Relaxed structures: Pnnm OsSb2(110) on F-43m GaAs(110)

3 cells of OsSb2(110) on 4 of GaAs(110), with [1-1-1] along [1-1-1]; the film is strained by +2.9% and +1.1% in the plane and −0.8% along its normal. The learned potential PET-MAD placed the film on the substrate, for up to three pairs of terminations. DFT then relaxed up to 6 Å on each side of the interface, with the rest of the substrate held and the rest of the film rigid, and the same atoms of each slab alone.

The interface (48 As, 48 Ga, 30 Os and 60 Sb atoms), relaxed in r2SCAN+rVV10:
186
Lattice="7.9899 5.6497 0 -7.9899 5.6497 0 0 0 60.48" pbc="T T F"
As -0.008 1.229 7.694
As -4.003 6.878 7.694
As -0.008 6.878 7.694
As 3.987 6.878 7.694
Ga -2.005 2.421 8.364
Ga 1.99 2.421 8.364
Ga -2.005 8.071 8.364
Ga 1.99 8.071 8.364
Ga -0.001 0.015 9.848
Ga -3.996 5.665 9.848
Ga -0.001 5.665 9.848
Ga 3.994 5.665 9.848
As -5.995 4.246 9.948
As -2 4.246 9.948
As 1.995 4.246 9.948
As 5.99 4.246 9.948
As -0.001 1.387 11.914
Ga -1.998 2.811 11.945
Ga 1.997 2.811 11.945
As -3.996 7.037 11.914
As -0.001 7.037 11.914
As 3.994 7.037 11.914
Ga -1.998 8.46 11.945
Ga 1.997 8.46 11.945
Ga 0 0 13.927
As -5.992 4.237 13.927
As -1.998 4.237 13.927
As 1.998 4.237 13.927
As 5.992 4.237 13.927
Ga -3.995 5.65 13.927
Ga 0 5.65 13.927
Ga 3.995 5.65 13.927
As 0 1.412 15.925
Ga -1.998 2.825 15.925
Ga 1.998 2.825 15.925
As -3.995 7.062 15.925
As 0 7.062 15.925
As 3.995 7.062 15.925
Ga -1.998 8.475 15.925
Ga 1.997 8.475 15.925
Ga 0 0 17.922
As -5.992 4.237 17.922
As -1.998 4.237 17.922
As 1.998 4.237 17.922
As 5.992 4.237 17.922
Ga -3.995 5.65 17.922
Ga 0 5.65 17.922
Ga 3.995 5.65 17.922
As 0 1.412 19.92
Ga -1.998 2.825 19.92
Ga 1.998 2.825 19.92
As -3.995 7.062 19.92
As 0 7.062 19.92
As 3.995 7.062 19.92
Ga -1.998 8.475 19.92
Ga 1.997 8.475 19.92
Ga 0 0 21.917
As -5.992 4.237 21.917
As -1.998 4.237 21.917
As 1.998 4.237 21.917
As 5.992 4.237 21.917
Ga -3.995 5.65 21.917
Ga 0 5.65 21.917
Ga 3.995 5.65 21.917
As 0 1.412 23.914
Ga -1.998 2.825 23.914
Ga 1.998 2.825 23.914
As -3.995 7.062 23.914
As 0 7.062 23.914
As 3.995 7.062 23.914
Ga -1.998 8.475 23.914
Ga 1.997 8.475 23.914
Ga -0.015 5.553 25.811
Ga 4.04 5.619 25.828
As 2.033 4.225 25.915
As -6.014 4.306 25.895
As -1.974 9.874 25.86
Ga -0.026 0.069 25.976
As -2.005 4.177 26.033
Ga -3.97 5.676 26.017
As -0.034 6.981 27.725
As 4.042 7.203 27.673
Ga 1.947 8.395 27.745
Ga -2.049 8.357 27.766
Ga 2.101 2.807 27.912
As 0.038 1.496 28.042
As -4.009 6.953 28.177
Ga -1.987 2.99 28.307
Ga 3.865 5.527 29.309
As 6.088 4.473 29.416
Ga 0.014 5.551 29.687
Ga -7.702 5.545 29.908
As 2.057 9.388 29.96
As 1.906 4.033 30.069
As -2.024 4.509 30.481
Ga -3.847 6.287 30.839
Sb 0.458 7.662 31.241
Sb -2.542 8.728 31.474
Sb 3.275 5.87 31.761
Sb -7.239 5.399 32.574
Sb -4.64 3.452 32.677
Sb -1.768 1.418 32.755
Os -2.112 3.942 33.135
Os -4.697 5.992 33.268
Os -0.643 8.84 33.325
Os 4.95 4.823 33.362
Os 1.766 7.127 33.388
Os 0.665 2.276 33.457
Sb 0.432 4.873 34.005
Sb -2.157 6.627 34.023
Sb 3.189 2.921 34.084
Sb 3.613 6.364 35.219
Sb 6.431 4.566 35.421
Sb 0.981 8.437 35.421
Sb 0.038 1.339 35.747
Sb -2.696 3.15 35.687
Sb -5.29 5.126 35.712
Sb 3.184 2.982 36.975
Sb 0.521 4.865 36.975
Sb -2.142 6.749 36.975
Os -0.974 2.737 37.744
Os -3.638 4.62 37.744
Os 3.019 5.561 37.739
Os -6.301 6.503 37.744
Os 0.356 7.444 37.739
Os -2.307 9.327 37.739
Sb 5.519 6.253 38.509
Sb 2.855 8.136 38.509
Sb 0.192 10.02 38.509
Sb 0.693 2.268 39.769
Sb -1.971 4.151 39.769
Sb -4.634 6.035 39.769
Sb 2.372 4.638 40.128
Sb -0.292 6.521 40.128
Sb -2.955 8.404 40.128
Sb 5.532 6.302 41.389
Sb 2.868 8.185 41.389
Sb 0.205 10.068 41.389
Os 0.04 1.348 42.153
Os -2.623 3.231 42.153
Os 4.037 4.173 42.158
Os -5.286 5.114 42.153
Os 1.373 6.056 42.158
Os -1.29 7.94 42.158
Sb 2.539 2.04 42.923
Sb -0.124 3.923 42.923
Sb -2.787 5.807 42.923
Sb 3.04 5.588 44.183
Sb 0.377 7.471 44.183
Sb -2.287 9.354 44.183
Sb 7.382 6.074 44.542
Sb 4.719 7.957 44.542
Sb 2.056 9.841 44.542
Sb 2.553 2.089 45.803
Sb -0.111 3.972 45.803
Sb -2.774 5.855 45.803
Os -1.606 1.843 46.572
Os -4.269 3.726 46.572
Os 2.388 4.667 46.567
Os -6.933 5.61 46.572
Os -0.276 6.551 46.567
Os -2.939 8.434 46.567
Sb 4.887 5.36 47.337
Sb 2.224 7.243 47.337
Sb -0.44 9.126 47.337
Sb 0.088 1.411 48.577
Sb -2.575 3.294 48.577
Sb -5.239 5.177 48.577
Sb 1.764 3.783 48.994
Sb -0.899 5.667 48.994
Sb -3.562 7.55 48.994
Sb 4.956 5.468 50.255
Sb 2.293 7.351 50.255
Sb -0.371 9.234 50.255
Os -0.523 0.548 50.91
Os -3.187 2.431 50.91
Os -5.85 4.314 50.91
Os 3.391 3.266 51.068
Os 0.728 5.149 51.068
Os -1.935 7.033 51.068
Sb -0.75 3.053 51.681
Sb -3.413 4.936 51.681
Sb -6.077 6.819 51.681
Sb 2.761 5.199 52.798
Sb 0.098 7.082 52.798
Sb -2.565 8.965 52.798

The strained slab of Pnnm OsSb2(110) alone (30 Os and 60 Sb atoms), relaxed in r2SCAN+rVV10:
90
Lattice="7.9899 5.6497 0 -7.9899 5.6497 0 0 0 34.56" pbc="T T F"
Sb 2.613 4.979 6.772
Sb -0.031 6.891 6.752
Sb -2.702 8.76 6.761
Sb -1.793 1.569 7.696
Sb -4.457 3.453 7.696
Sb -7.118 5.339 7.702
Os 4.697 5.092 8.414
Os 2.031 6.978 8.414
Os -0.627 8.863 8.414
Os 0.666 2.213 8.54
Os -2 4.091 8.541
Os -4.658 5.976 8.54
Sb 3.156 2.904 9.227
Sb 0.489 4.791 9.225
Sb -2.168 6.673 9.222
Sb 6.339 4.588 10.469
Sb 3.675 6.469 10.468
Sb 1.014 8.354 10.469
Sb 0.033 1.316 10.859
Sb -2.632 3.197 10.859
Sb -5.294 5.082 10.859
Sb 3.207 2.994 12.111
Sb 0.543 4.877 12.111
Sb -2.12 6.761 12.111
Os -0.952 2.749 12.88
Os -3.615 4.632 12.88
Os 3.042 5.573 12.876
Os -6.278 6.515 12.88
Os 0.379 7.456 12.876
Os -2.285 9.339 12.876
Sb 5.541 6.265 13.645
Sb 2.878 8.149 13.645
Sb 0.214 10.032 13.645
Sb 0.715 2.28 14.905
Sb -1.948 4.163 14.905
Sb -4.612 6.047 14.905
Sb 2.394 4.65 15.264
Sb -0.269 6.533 15.264
Sb -2.933 8.416 15.264
Sb 5.554 6.314 16.525
Sb 2.891 8.197 16.525
Sb 0.227 10.08 16.525
Os 0.063 1.36 17.29
Os -2.601 3.243 17.29
Os 4.059 4.185 17.294
Os -5.264 5.126 17.29
Os 1.395 6.068 17.294
Os -1.268 7.952 17.294
Sb 2.562 2.052 18.059
Sb -0.102 3.935 18.059
Sb -2.765 5.819 18.059
Sb 3.062 5.6 19.32
Sb 0.399 7.483 19.32
Sb -2.264 9.366 19.32
Sb -0.585 0.437 19.678
Sb -3.248 2.32 19.678
Sb -5.912 4.203 19.678
Sb 2.575 2.101 20.939
Sb -0.088 3.984 20.939
Sb -2.752 5.867 20.939
Os -1.584 1.855 21.709
Os -4.247 3.738 21.709
Os 2.41 4.679 21.704
Os -6.91 5.622 21.709
Os -0.253 6.563 21.704
Os -2.917 8.446 21.704
Sb 4.909 5.372 22.473
Sb 2.246 7.255 22.473
Sb -0.417 9.138 22.473
Sb 0.11 1.423 23.714
Sb -2.553 3.306 23.714
Sb -5.216 5.189 23.714
Sb 1.787 3.795 24.131
Sb -0.877 5.679 24.131
Sb -3.54 7.562 24.131
Sb 4.978 5.48 25.391
Sb 2.315 7.363 25.391
Sb -0.348 9.246 25.391
Os -0.501 0.56 26.046
Os -3.164 2.443 26.046
Os -5.828 4.326 26.046
Os 3.414 3.278 26.204
Os 0.75 5.161 26.204
Os -1.913 7.045 26.204
Sb -0.728 3.065 26.818
Sb -3.391 4.948 26.818
Sb -6.054 6.831 26.818
Sb 2.784 5.211 27.934
Sb 0.12 7.094 27.934
Sb -2.543 8.977 27.934
